Relaxed surfaces of Ge3Si (P-4m2)

Miller indices refer to the conventional cell with roughly a = 4.0 Å, c = 5.7 Å. A slab's termination, or an adsorbate's site, needn't be the most stable one. Unless it was free, the lattice is the bulk crystal's, which may come from another functional.

A (114) slab (27 Ge and 9 Si atoms), relaxed in r2SCAN+rVV10:
36
Lattice="5.5938 0 0 0 12.5047 0 0 0 25.0885" pbc="T T F"
Ge 1.936 11.325 6.989
Ge 1.525 3.157 7.686
Si 2.553 0.931 8.022
Ge 3.824 9.696 8.113
Ge 4.555 7.296 8.242
Ge 2.925 5.222 8.725
Si 0.169 11.118 8.696
Ge 4.522 0.616 9.296
Ge 1.207 6.888 9.476
Ge 0.239 2.644 9.846
Si 2.741 8.675 10.1
Ge 4.254 4.42 10.674
Ge 1.423 10.617 10.665
Ge 2.89 0.03 11.149
Si 0.044 6.204 11.455
Ge 1.499 1.933 11.833
Ge 4.195 8.057 11.954
Si 2.904 3.743 12.544
Ge 5.587 9.995 12.544
Ge 4.195 11.934 13.135
Ge 1.499 5.553 13.255
Si 0.044 1.281 13.634
Ge 2.89 7.456 13.939
Ge 4.254 3.066 14.415
Ge 1.423 9.373 14.424
Si 2.741 11.316 14.988
Ge 0.239 4.841 15.242
Ge 1.207 0.597 15.612
Ge 4.522 6.87 15.793
Ge 2.925 2.264 16.363
Si 0.169 8.873 16.392
Ge 4.555 0.19 16.846
Ge 3.824 10.295 16.975
Si 2.553 6.555 17.067
Ge 1.525 4.328 17.402
Ge 1.936 8.666 18.1

A (320) slab (60 Ge and 20 Si atoms), relaxed in r2SCAN+rVV10:
80
Lattice="11.1718 0 0 0 14.2616 0 0 0 24.8704" pbc="T T F"
Ge 1.604 3.009 7.253
Ge 6.437 4.374 7.274
Ge 0.724 11.444 7.276
Ge 3.312 1.163 7.716
Ge 9.242 7.034 7.751
Si 3.609 8.16 7.801
Ge 5.349 9.838 7.929
Ge 4.438 5.917 8.048
Si 2.498 13.178 8.125
Ge 5.495 2.266 8.482
Si 9.218 0.008 8.592
Ge 10.891 1.822 8.625
Ge 7.495 8.839 8.627
Ge 1.547 9.323 8.611
Si 2.619 4.574 9.018
Si 8.16 5.131 8.964
Ge 10.062 12.049 8.987
Ge 4.22 11.792 9.183
Ge 11.033 7.653 9.482
Ge 7.068 0.629 9.569
Ge 1.441 0.472 9.825
Ge 5.347 7.758 9.755
Ge 9.621 3.397 10.076
Si 8.485 10.488 10.128
Ge 4.119 3.218 10.303
Si 2.762 10.332 10.422
Ge 1.397 5.995 10.566
Ge 5.662 13.123 10.645
Ge 6.976 6.108 10.815
Ge 11.17 13.127 10.954
Si 8.355 1.755 11.297
Ge 9.778 8.82 11.274
Si 2.792 1.615 11.439
Ge 4.08 8.756 11.598
Ge 0.011 4.375 11.738
Ge 5.515 4.47 11.835
Ge 7.031 11.492 11.814
Ge 1.367 11.427 11.997
Si 2.71 6.964 12.418
Ge 4.158 14.13 12.37
Ge 9.744 0.131 12.501
Si 8.296 7.298 12.452
Ge 6.953 2.834 12.874
Ge 11.101 9.792 13.035
Ge 1.445 2.77 13.057
Ge 5.596 9.887 13.132
Ge 9.666 5.506 13.272
Si 8.378 12.647 13.431
Ge 4.192 5.442 13.596
Si 2.769 12.507 13.573
Ge 5.584 1.134 13.916
Ge 1.391 8.154 14.055
Ge 0.076 1.139 14.225
Ge 6.982 8.267 14.305
Si 8.348 3.93 14.449
Ge 9.705 11.044 14.567
Si 2.9 3.774 14.742
Ge 4.035 10.865 14.795
Ge 7.027 13.79 15.045
Ge 10.933 6.503 15.116
Ge 1.482 13.633 15.301
Ge 5.448 6.609 15.388
Ge 9.806 2.469 15.688
Ge 4.476 2.212 15.884
Si 2.574 9.131 15.907
Si 8.205 9.688 15.852
Ge 1.909 5.423 16.243
Ge 5.305 12.439 16.246
Ge 7.133 4.938 16.259
Si 3.632 14.254 16.279
Ge 11.081 11.995 16.388
Si 8.084 1.083 16.745
Ge 10.024 8.345 16.823
Ge 10.935 4.423 16.942
Si 9.195 6.101 17.069
Ge 3.656 7.227 17.119
Ge 8.898 13.098 17.155
Ge 6.31 2.818 17.594
Ge 0.851 9.887 17.597
Ge 7.19 11.253 17.618

A (203) slab (24 Ge and 8 Si atoms), relaxed in r2SCAN+rVV10 with the first 12 atoms held:
32
Lattice="3.9554 0 0 0 16.2978 0 0 0 25.0616" pbc="T T F"
Ge 1.978 14.397 10.701
Ge 0 3.829 11.017
Ge 0 1.41 11.333
Si 1.978 7.183 11.695
Ge 1.978 4.808 12.057
Ge 0 10.538 12.373
Ge 0 8.119 12.689
Si 1.978 13.892 13.051
Ge 1.978 11.517 13.412
Ge 0 0.949 13.728
Ge 0 14.828 14.045
Si 1.978 4.304 14.406
Ge 0 14.964 7.247
Ge 1.978 0.104 7.802
Ge 0 6.413 7.948
Si 1.978 2.415 8.291
Ge 0 3.837 8.557
Ge 1.978 7.339 9.221
Si 1.978 9.75 9.301
Ge 0 13.606 9.465
Ge 0 11.035 9.838
Si 1.978 0.542 10.289
Ge 1.978 1.954 14.708
Ge 0 7.783 15.261
Ge 0 5.178 15.476
Si 1.978 11.074 15.802
Ge 0 12.399 16.331
Ge 1.978 8.673 16.506
Ge 0 14.842 16.616
Si 1.978 1.775 17.117
Ge 0 3.189 17.186
Ge 1.978 15.696 17.899

A (211) slab (21 Ge and 7 Si atoms), relaxed in r2SCAN+rVV10 with the first 12 atoms held:
28
Lattice="6.8445 0 0 -2.2729 7.5715 0 0 0 24.4494" pbc="T T F"
Ge 3.393 1.051 10.323
Ge 2.308 4.805 10.342
Si 1.136 0.347 10.754
Ge 0 4.133 10.754
Ge 0.022 2.053 12.028
Ge -1.165 5.87 12.009
Ge 4.559 1.38 12.44
Si 3.422 5.166 12.44
Ge 3.393 3.117 13.696
Ge 2.308 6.872 13.714
Si 1.136 2.413 14.127
Ge 0 6.199 14.127
Ge 1.066 7.184 6.729
Ge 2.638 2.181 6.799
Ge 0.464 2.159 7.791
Si -0.716 6.105 7.822
Ge -1.148 3.843 8.572
Ge 4.447 7.542 8.671
Si 3.375 3.062 8.989
Ge 2.109 6.843 9.003
Ge 1.163 0.368 15.405
Ge -0.044 4.075 15.449
Si 3.482 7.185 15.829
Ge 4.405 3.557 15.926
Ge 4.199 1.21 16.649
Si 1.247 5.497 16.886
Ge 3.538 5.346 17.453
Ge 0.072 7.557 17.618

A (321) slab (30 Ge and 10 Si atoms), relaxed in r2SCAN+rVV10 with the first 16 atoms held:
40
Lattice="7.9053 0 0 -1.9904 10.2698 0 0 0 23.8635" pbc="T T F"
Ge -0.011 9.13 10.179
Si 3.941 9.13 10.179
Ge 0.019 3.066 10.443
Ge 3.928 3.023 10.455
Si -0.006 5.327 11.256
Ge 3.947 5.327 11.256
Ge 1.987 9.532 11.519
Ge 5.896 9.489 11.531
Ge 0 1.523 12.332
Si 3.953 1.523 12.332
Ge 1.949 5.686 12.608
Ge 5.945 5.729 12.595
Ge 1.968 7.99 13.409
Si 5.921 7.99 13.409
Ge 1.998 1.926 13.672
Ge 5.907 1.883 13.684
Ge 5.94 9.349 6.799
Ge 1.38 4.397 7.014
Ge 6.847 4.681 7.696
Si 1.913 9.4 7.719
Ge 1.976 6.831 7.964
Si 5.968 6.926 7.989
Ge 1.845 0.311 8.122
Ge 6.035 0.187 8.157
Ge 5.926 2.663 8.986
Si 1.946 2.77 8.983
Ge 0.022 6.849 9.433
Ge 3.993 6.881 9.37
Si 1.965 4.155 14.446
Ge 5.959 4.192 14.494
Ge -0.015 8.306 14.856
Ge 3.939 8.305 14.888
Ge 1.871 0.488 15.725
Si 6.041 0.49 15.658
Ge 3.908 4.299 15.817
Ge 0.036 4.104 15.952
Si 0.955 6.33 16.042
Ge 3.982 1.638 16.243
Ge 3.263 6.635 16.825
Ge -0.034 1.545 17.029

A (312) slab (27 Ge and 9 Si atoms), relaxed in r2SCAN+rVV10 with the first 12 atoms held:
36
Lattice="7.9053 0 0 -0.0112 9.6842 0 0 0 23.0582" pbc="T T F"
Si 0.006 0.005 10.388
Ge 3.958 0.005 10.388
Ge 3.928 7.25 10.4
Ge 0.019 7.286 10.375
Ge 1.96 0.794 11.542
Ge 5.957 0.831 11.516
Ge 1.979 3.233 11.529
Si 5.932 3.233 11.529
Ge 7.886 4.023 12.683
Ge 3.978 4.059 12.658
Ge 0 6.462 12.671
Si 3.953 6.462 12.671
Ge 1.322 7.048 6.875
Ge 6.583 7.154 6.853
Ge 1.847 9.297 7.519
Ge 7.895 3.5 7.629
Si 6.123 9.343 7.557
Ge 4.01 0.735 7.984
Ge 0.022 1.089 8.161
Si 3.957 3.069 8.579
Ge 6.039 4.022 9.219
Ge 1.881 4.075 9.162
Si 1.967 6.515 9.207
Ge 5.927 6.506 9.195
Si 2.16 0.004 13.845
Ge 1.986 7.269 13.835
Ge 5.771 0.044 13.912
Ge 5.879 7.28 13.853
Ge 0.055 0.889 14.483
Ge 4.05 3.235 14.991
Si 7.859 3.202 14.998
Ge 3.889 0.754 15.406
Si 6.875 5.952 15.543
Ge 1.952 4.358 15.58
Ge 1.278 6.6 16.192
Ge 6.005 3.931 16.395

A (102) slab (21 Ge and 7 Si atoms), relaxed in r2SCAN+rVV10 with the first 14 atoms held:
28
Lattice="3.9554 0 0 0 9.6842 0 0 0 29.845" pbc="T T F"
Ge 0 0.783 11.487
Ge 0 3.222 11.513
Ge 1.978 4.046 12.679
Si 1.978 6.449 12.654
Ge 0 7.236 13.769
Ge 0 9.675 13.795
Si 1.978 3.217 14.935
Ge 1.978 0.814 14.961
Ge 0 4.005 16.05
Ge 0 6.444 16.076
Ge 1.978 7.268 17.242
Si 1.978 9.67 17.217
Ge 0 0.774 18.332
Ge 0 3.213 18.358
Ge 0 8.668 7.135
Ge 1.978 0.314 8.002
Si 1.978 2.66 8.52
Ge 0 6.697 9.032
Ge 0 3.991 9.069
Ge 1.978 7.211 10.405
Si 1.978 9.65 10.413
Ge 1.978 4.077 19.469
Si 1.978 6.517 19.502
Ge 0 0.034 20.78
Ge 0 7.001 20.815
Ge 1.978 1.427 21.397
Si 1.978 3.795 21.888
Ge 0 5.051 22.73

A (321) slab (60 Ge and 20 Si atoms), relaxed in r2SCAN+rVV10 with the first 28 atoms held:
80
Lattice="7.9053 0 0 3.9245 20.5395 0 0 0 24.6648" pbc="T T F"
Ge 7.925 3.066 10.443
Ge 5.934 13.335 10.443
Ge 3.928 3.023 10.455
Ge 9.843 13.293 10.455
Ge 3.947 5.327 11.256
Si 7.9 5.327 11.256
Si 5.909 15.596 11.256
Ge 9.862 15.596 11.256
Ge 1.987 9.532 11.519
Ge 5.896 9.489 11.531
Ge 3.905 19.759 11.531
Ge 7.902 19.802 11.519
Si 3.953 1.523 12.332
Ge 7.905 1.523 12.332
Ge 5.915 11.793 12.332
Si 9.868 11.793 12.332
Ge 1.949 5.686 12.608
Ge 5.945 5.729 12.595
Ge 3.955 15.999 12.595
Ge 7.863 15.956 12.608
Ge 1.968 7.99 13.409
Si 5.921 7.99 13.409
Si 3.93 18.26 13.409
Ge 7.883 18.26 13.409
Ge 1.998 1.926 13.672
Ge 5.907 1.883 13.684
Ge 3.916 12.153 13.684
Ge 7.913 12.195 13.672
Ge 3.951 19.58 6.791
Ge 7.304 14.807 6.958
Ge 1.357 4.062 7.193
Ge 4.832 15.026 7.711
Si 7.834 19.622 7.734
Ge 6.836 4.361 7.866
Si 6.034 6.565 7.881
Ge 7.875 17.142 7.98
Si 3.969 17.252 8.013
Ge 3.41 10.682 8.081
Ge 6.048 0.061 8.205
Ge 1.844 0.213 8.159
Ge 2 6.019 8.435
Ge 8.847 11.109 8.731
Ge 5.893 2.451 9.027
Ge 3.934 13.026 9.009
Si 7.847 13.301 8.968
Si 1.955 2.57 9.054
Ge 4.094 6.89 9.319
Ge 7.897 6.96 9.373
Ge 9.896 17.122 9.377
Ge 5.931 17.147 9.47
Si 3.909 9.225 10.096
Ge 7.905 9.289 10.142
Ge 5.901 19.433 10.25
Si 9.856 19.331 10.254
Si 1.978 4.16 14.441
Ge 5.957 4.191 14.483
Si 7.928 14.406 14.497
Ge 3.93 14.519 14.511
Ge 3.944 8.158 14.829
Ge 7.881 8.263 14.84
Ge 5.873 18.781 14.834
Ge 9.855 18.71 14.86
Si 3.87 10.483 15.548
Ge 1.886 0.601 15.746
Si 6.078 0.557 15.666
Ge 8.04 10.662 15.668
Ge 3.92 4.294 15.826
Ge 5.97 14.835 15.843
Ge 7.936 4.098 15.941
Ge 9.796 14.958 15.908
Si 8.856 6.309 16.036
Si 6.949 17.039 16.064
Ge 4.021 1.693 16.258
Ge 5.843 11.413 16.474
Ge 3.276 6.617 16.84
Ge 9.261 17.252 16.858
Si 2.887 13.057 16.977
Ge 7.883 1.611 17.065
Ge 2.105 10.83 17.21
Ge 5.216 13.367 17.763

A (214) slab (30 Ge and 10 Si atoms), relaxed in r2SCAN+rVV10 with the first 14 atoms held:
40
Lattice="8.8446 0 0 3.5379 9.0149 0 0 0 24.8362" pbc="T T F"
Si 7.96 0.352 10.786
Ge 8.845 2.586 10.811
Ge 3.538 5.554 11.334
Ge 4.422 7.827 11.31
Si 4.422 1.74 11.882
Ge 5.307 3.975 11.907
Ge 6.191 0.2 12.406
Ge 8.845 6.942 12.43
Si 9.729 3.129 12.978
Ge 10.614 5.363 13.003
Ge 2.653 1.589 13.502
Ge 5.307 8.331 13.526
Si 6.191 4.517 14.075
Ge 7.076 6.752 14.099
Ge 9.185 0.914 7.136
Ge 6.485 3.935 7.665
Ge 4.812 7.753 7.923
Si 4.539 5.364 8.092
Si 9.602 6.632 8.2
Ge 5.61 1.747 8.457
Ge 10.762 8.832 8.574
Ge 1.589 2.566 8.93
Ge 2.383 5.013 9.029
Ge 3.533 1.26 9.703
Si 6.296 8.006 9.775
Ge 8.096 6.457 10.126
Ge 7.054 4.18 10.18
Ge 7.921 2.905 14.581
Ge 6.833 0.674 14.738
Si 2.739 5.909 15.138
Ge 3.409 8.189 15.14
Ge 3.537 2.167 15.823
Ge 4.577 4.535 15.866
Ge 9.575 5.565 16.378
Si 7.75 7.227 16.356
Ge 9.394 3.144 16.567
Ge 5.279 0.49 16.736
Si 4.969 8.38 16.889
Ge 5.804 6.253 17.583
Ge 2 1.588 17.824

A (212) slab (21 Ge and 7 Si atoms), relaxed in r2SCAN+rVV10 with the first 10 atoms held:
28
Lattice="6.8445 0 0 -2.2858 8.5442 0 0 0 24.3776" pbc="T T F"
Ge 2.251 1.518 10.669
Si -1.149 7.933 10.686
Ge 2.273 6.101 11.433
Ge 3.438 8.244 11.45
Si 5.695 4.27 12.18
Ge -0.035 6.4 12.164
Ge 2.273 2.439 12.928
Ge 3.438 4.582 12.944
Si 5.695 0.608 13.675
Ge -0.035 2.737 13.658
Ge 0.58 1.006 7.218
Ge 5.205 0.149 7.982
Ge 4.655 4.832 7.965
Si 1.268 6.954 8.218
Ge -1.186 7.206 8.392
Si 1.017 2.858 9.097
Ge 2.367 4.998 9.062
Ge 5.692 3.552 9.886
Ge 4.574 1.352 9.997
Ge 3.448 0.821 14.416
Ge -0.104 7.26 14.463
Si 3.461 5.51 15.275
Ge 4.526 7.832 15.364
Ge 1.071 5.394 15.528
Ge -0.207 3.353 16.075
Si 2.77 2.112 16.263
Ge 4.263 3.923 16.955
Ge 0.724 1.227 17.198

A (102) slab (42 Ge and 14 Si atoms), relaxed in r2SCAN+rVV10 with the first 24 atoms held:
56
Lattice="7.9109 0 0 0 9.6842 0 0 0 28.7298" pbc="T T F"
Ge 1.978 0.814 11.539
Ge 5.933 0.814 11.539
Si 1.978 3.217 11.513
Si 5.933 3.217 11.513
Ge 0 4.005 12.628
Ge 3.955 4.005 12.628
Ge 0 6.444 12.654
Ge 3.955 6.444 12.654
Ge 1.978 7.268 13.82
Ge 5.933 7.268 13.82
Si 1.978 9.67 13.795
Si 5.933 9.67 13.795
Ge 0 0.774 14.91
Ge 3.955 0.774 14.91
Ge 0 3.213 14.935
Ge 3.955 3.213 14.935
Ge 1.978 4.036 16.102
Ge 5.933 4.036 16.102
Si 1.978 6.439 16.076
Si 5.933 6.439 16.076
Ge 0 7.227 17.191
Ge 3.955 7.227 17.191
Ge 0 9.666 17.217
Ge 3.955 9.666 17.217
Ge 1.336 7.08 6.885
Ge 6.583 7.079 6.884
Si 1.942 9.235 7.537
Si 5.977 9.233 7.539
Ge 3.961 3.304 7.577
Ge 3.959 0.793 8.039
Ge 0.004 0.857 8
Ge 0.006 3.195 8.596
Ge 2.178 4.04 9.208
Ge 5.742 4.041 9.21
Si 1.961 6.468 9.179
Si 5.954 6.469 9.177
Ge 3.958 7.236 10.306
Ge 0 7.177 10.36
Ge 0 9.644 10.387
Ge 3.956 9.667 10.386
Ge 1.978 0.853 18.318
Si 5.932 3.239 18.346
Ge 5.933 0.822 18.391
Si 1.979 3.251 18.397
Ge 3.974 3.969 19.536
Ge 7.894 3.968 19.534
Ge 4.096 6.454 19.57
Ge 7.776 6.453 19.567
Ge 1.981 7.485 20.173
Si 5.936 9.419 20.61
Si 1.979 0.156 20.659
Ge 5.937 7.057 21.134
Ge 4.12 1.157 21.232
Ge 7.75 1.161 21.234
Ge 4.625 3.404 21.924
Ge 7.246 3.409 21.925

A (214) slab (30 Ge and 10 Si atoms), relaxed in r2SCAN+rVV10 with the first 16 atoms held:
40
Lattice="8.8446 0 0 3.5379 9.0149 0 0 0 24.3128" pbc="T T F"
Si 6.191 4.517 10.238
Ge 7.076 6.752 10.263
Ge 7.076 0.704 10.786
Ge 7.96 2.977 10.762
Si 2.653 5.906 11.334
Ge 3.538 8.14 11.359
Ge 3.538 2.092 11.882
Ge 4.422 4.366 11.858
Si 7.96 7.294 12.43
Ge 5.307 0.514 12.455
Ge 8.845 3.481 12.978
Ge 9.729 5.754 12.954
Si 4.422 8.683 13.526
Ge 1.769 1.902 13.551
Ge 6.191 7.142 14.05
Ge 5.307 4.869 14.075
Ge 8.14 3.013 7.073
Ge 4.62 8.11 7.16
Si 8.055 0.686 7.657
Ge 5.648 3.95 7.941
Ge 3.861 5.843 7.907
Ge 8.582 6.755 8.227
Ge 5.988 0.001 8.592
Si 4.595 1.915 8.593
Si 9.629 3.21 9.064
Ge 10.563 5.448 9.132
Ge 2.5 1.589 9.625
Ge 5.251 8.259 9.62
Ge 7.042 3.267 14.644
Si 6.332 0.974 14.662
Ge 10.592 6.083 15.264
Ge 11.625 8.424 15.262
Si 2.874 2.62 15.616
Ge 4.244 0.685 15.751
Ge 3.769 4.819 16.073
Si 8.445 3.929 16.429
Ge 6.698 7.658 16.449
Ge 0.892 1.912 16.726
Ge 8.82 6.184 17.204
Ge 4.286 8.526 17.384

A (110) slab (36 Ge and 12 Si atoms), relaxed in r2SCAN+rVV10 with the first 16 atoms held:
48
Lattice="7.9053 0 0 0.0112 7.9053 0 0 0 29.2831" pbc="T T F"
Ge 5.907 0.022 12.544
Ge 5.957 3.93 12.544
Ge 1.96 3.975 12.544
Ge 2.01 7.883 12.544
Ge 0 0 13.942
Si 3.953 0 13.942
Si 0.006 3.953 13.942
Ge 3.958 3.953 13.942
Ge 3.978 1.954 15.341
Ge 7.886 1.999 15.341
Ge 0.031 5.907 15.341
Ge 3.939 5.951 15.341
Ge 1.979 1.976 16.739
Si 5.932 1.976 16.739
Si 1.985 5.929 16.739
Ge 5.937 5.929 16.739
Ge 5.861 0.535 6.715
Ge 1.911 4.486 6.715
Ge 5.93 2.994 7.49
Ge 1.983 6.944 7.494
Ge 7.778 0.004 8.272
Si 0.083 3.939 8.319
Ge 3.831 3.957 8.27
Si 4.043 7.891 8.316
Ge 3.914 1.926 9.737
Ge 0.052 1.961 9.747
Ge 4.008 5.914 9.746
Ge 7.87 5.88 9.738
Si 5.932 1.971 11.102
Si 1.984 5.922 11.103
Ge 1.985 1.983 11.196
Ge 5.941 5.935 11.196
Ge 5.799 0.007 18.067
Ge 1.918 7.897 18.081
Ge 5.992 3.918 18.199
Ge 2 3.986 18.194
Ge 7.782 0.013 19.466
Si 3.86 7.891 19.466
Si 0.059 3.961 19.632
Ge 4.006 3.954 19.646
Ge 4.002 1.863 20.949
Ge 0.247 1.982 21.037
Ge 0.039 5.979 20.977
Ge 4.19 6.001 21.022
Si 2.12 6.918 21.646
Si 6.111 1.004 21.655
Ge 2.13 1.292 22.569
Ge 6.086 6.617 22.585

A (113) slab (42 Ge and 14 Si atoms), relaxed in r2SCAN+rVV10:
56
Lattice="5.5938 0 0 0 20.1601 0 0 0 24.7495" pbc="T T F"
Ge 5.034 19.271 7.042
Ge 3.891 5.69 7.621
Ge 1.996 11.431 7.567
Ge 1.602 15.89 7.749
Ge 4.53 1.421 7.797
Si 5.249 3.674 8.142
Si 2.567 13.683 8.282
Ge 3.103 17.98 8.362
Ge 4.996 7.658 8.725
Ge 3.925 9.955 8.861
Ge 1.272 19.663 8.906
Si 0.184 11.501 9.25
Si 2.688 1.415 9.335
Ge 4.552 13.557 9.547
Ge 1.469 3.469 9.624
Ge 2.795 5.534 9.93
Ge 0.267 15.611 9.88
Ge 1.278 7.46 10.382
Ge 4.292 17.456 10.455
Si 2.755 9.309 10.884
Si 0.083 19.33 10.95
Ge 4.201 1.056 11.219
Ge 1.41 11.241 11.273
Ge 5.532 3.094 11.55
Ge 2.92 13.192 11.462
Ge 1.534 15.158 11.926
Ge 4.142 5.096 11.956
Si 5.571 6.971 12.375
Si 2.929 17.051 12.375
Ge 4.142 8.847 12.793
Ge 1.534 18.945 12.824
Ge 5.532 10.848 13.2
Ge 2.92 0.751 13.287
Ge 1.41 2.701 13.477
Ge 4.201 12.887 13.53
Si 0.083 14.773 13.8
Si 2.755 4.634 13.865
Ge 4.292 16.647 14.295
Ge 1.278 6.482 14.368
Ge 2.795 8.409 14.82
Ge 0.267 18.492 14.87
Ge 1.469 10.473 15.125
Ge 4.552 0.386 15.203
Si 2.688 12.528 15.414
Si 0.184 2.441 15.5
Ge 1.272 14.439 15.844
Ge 3.925 3.988 15.889
Ge 4.996 6.285 16.024
Ge 3.103 16.123 16.388
Si 2.567 0.26 16.468
Si 5.249 10.269 16.607
Ge 4.53 12.522 16.953
Ge 1.602 18.212 17.001
Ge 3.891 8.253 17.128
Ge 1.996 2.512 17.182
Ge 5.034 14.832 17.707

A (203) slab (48 Ge and 16 Si atoms), relaxed in r2SCAN+rVV10 with the first 24 atoms held:
64
Lattice="3.9554 0 0 0 32.5956 0 0 0 24.7455" pbc="T T F"
Ge 1.978 1.928 10.385
Ge 1.978 18.226 10.385
Ge 0 7.658 10.701
Ge 0 23.956 10.701
Ge 0 5.239 11.017
Ge 0 21.537 11.017
Si 1.978 11.012 11.379
Si 1.978 27.31 11.379
Ge 1.978 8.637 11.741
Ge 1.978 24.935 11.741
Ge 0 14.367 12.057
Ge 0 30.665 12.057
Ge 0 11.948 12.373
Ge 0 28.246 12.373
Si 1.978 1.424 12.734
Si 1.978 17.721 12.734
Ge 1.978 15.346 13.096
Ge 1.978 31.644 13.096
Ge 0 4.778 13.412
Ge 0 21.076 13.412
Ge 0 2.359 13.728
Ge 0 18.657 13.728
Si 1.978 8.133 14.09
Si 1.978 24.43 14.09
Ge 0 2.522 6.922
Ge 1.978 3.94 7.48
Ge 0 10.18 7.627
Ge 1.978 20.912 7.574
Ge 0 27.024 7.607
Si 1.978 6.237 7.98
Si 1.978 23.245 7.973
Ge 0 7.64 8.246
Ge 0 24.585 8.256
Ge 1.978 11.055 8.894
Ge 1.978 27.732 8.966
Si 1.978 30.1 8.999
Ge 0 1.214 9.142
Si 1.978 13.439 9.186
Ge 0 17.315 9.188
Ge 0 31.322 9.529
Ge 0 14.781 9.584
Si 1.978 4.378 9.974
Si 1.978 20.622 9.994
Ge 1.978 22.026 14.428
Ge 1.978 5.758 14.463
Ge 0 11.559 14.839
Ge 0 27.712 14.904
Ge 0 9.036 15.175
Ge 0 25.196 15.227
Ge 1.978 12.87 15.41
Si 1.978 30.944 15.459
Si 1.978 15.282 15.569
Ge 0 32.222 15.975
Ge 1.978 28.608 16.112
Ge 0 2.047 16.207
Ge 0 18.584 16.217
Ge 1.978 20.008 16.651
Si 1.978 5.09 16.82
Ge 0 16.074 16.787
Si 1.978 22.371 16.868
Ge 0 6.407 17.221
Ge 0 23.733 17.381
Ge 1.978 2.76 17.561
Ge 0 8.784 17.66

A (203) slab (48 Ge and 16 Si atoms), relaxed in r2SCAN+rVV10 with the first 24 atoms held:
64
Lattice="3.9554 0 0 0 32.5956 0 0 0 24.7455" pbc="T T F"
Ge 1.978 1.928 10.385
Ge 1.978 18.226 10.385
Ge 0 7.658 10.701
Ge 0 23.956 10.701
Ge 0 5.239 11.017
Ge 0 21.537 11.017
Si 1.978 11.012 11.379
Si 1.978 27.31 11.379
Ge 1.978 8.637 11.741
Ge 1.978 24.935 11.741
Ge 0 14.367 12.057
Ge 0 30.665 12.057
Ge 0 11.948 12.373
Ge 0 28.246 12.373
Si 1.978 1.424 12.734
Si 1.978 17.721 12.734
Ge 1.978 15.346 13.096
Ge 1.978 31.644 13.096
Ge 0 4.778 13.412
Ge 0 21.076 13.412
Ge 0 2.359 13.728
Ge 0 18.657 13.728
Si 1.978 8.133 14.09
Si 1.978 24.43 14.09
Ge 0 2.519 6.923
Ge 1.978 3.943 7.482
Ge 0 10.189 7.629
Ge 1.978 20.904 7.569
Ge 0 27.022 7.662
Si 1.978 6.24 7.981
Si 1.978 23.239 7.965
Ge 0 7.647 8.246
Ge 0 24.575 8.252
Ge 1.978 11.064 8.904
Ge 1.978 27.745 8.976
Si 1.978 30.121 9.001
Ge 0 1.216 9.142
Si 1.978 13.45 9.201
Ge 0 17.323 9.164
Ge 0 31.328 9.535
Ge 0 14.792 9.585
Si 1.978 4.376 9.974
Si 1.978 20.62 9.996
Ge 1.978 22.026 14.429
Ge 1.978 5.76 14.46
Ge 0 11.552 14.839
Ge 0 27.693 14.911
Ge 0 9.036 15.175
Ge 0 25.179 15.234
Ge 1.978 12.858 15.43
Si 1.978 30.979 15.46
Si 1.978 15.272 15.567
Ge 1.978 28.621 16.03
Ge 0 32.236 15.986
Ge 0 2.062 16.216
Ge 0 18.561 16.214
Ge 1.978 19.986 16.652
Si 1.978 5.107 16.818
Ge 0 16.054 16.797
Si 1.978 22.351 16.87
Ge 0 6.42 17.231
Ge 0 23.713 17.389
Ge 1.978 2.775 17.546
Ge 0 8.8 17.671

A (302) slab (27 Ge and 9 Si atoms), relaxed in r2SCAN+rVV10 with the first 14 atoms held:
36
Lattice="3.9554 0 0 0 18.5311 0 0 0 24.6173" pbc="T T F"
Ge 0 2.916 10.514
Ge 0 16.843 10.527
Si 1.978 13.473 11.123
Ge 1.978 18.134 11.136
Ge 0 10.103 11.719
Ge 0 14.707 11.706
Si 1.978 6.733 12.315
Ge 1.978 11.394 12.329
Ge 0 3.363 12.912
Ge 0 7.967 12.898
Ge 1.978 4.654 13.521
Si 1.978 18.524 13.508
Ge 0 1.227 14.09
Ge 0 15.154 14.104
Ge 1.978 1.594 7.479
Ge 0 0.173 7.628
Ge 0 11.695 7.717
Si 1.978 15.025 8.033
Ge 0 16.313 8.043
Ge 1.978 12.791 8.758
Ge 0 4.932 9.065
Ge 0 9.709 9.226
Si 1.978 8.386 9.309
Si 1.978 1.673 9.941
Ge 1.978 6.109 9.942
Si 1.978 11.981 14.703
Ge 1.978 16.439 14.695
Ge 0 8.288 15.406
Ge 1.978 9.698 15.374
Ge 0 13.111 15.515
Si 1.978 5.24 15.888
Ge 0 1.582 16.592
Ge 1.978 2.995 16.665
Si 1.978 17.423 16.839
Ge 0 6.283 16.891
Ge 0 18.079 18.084
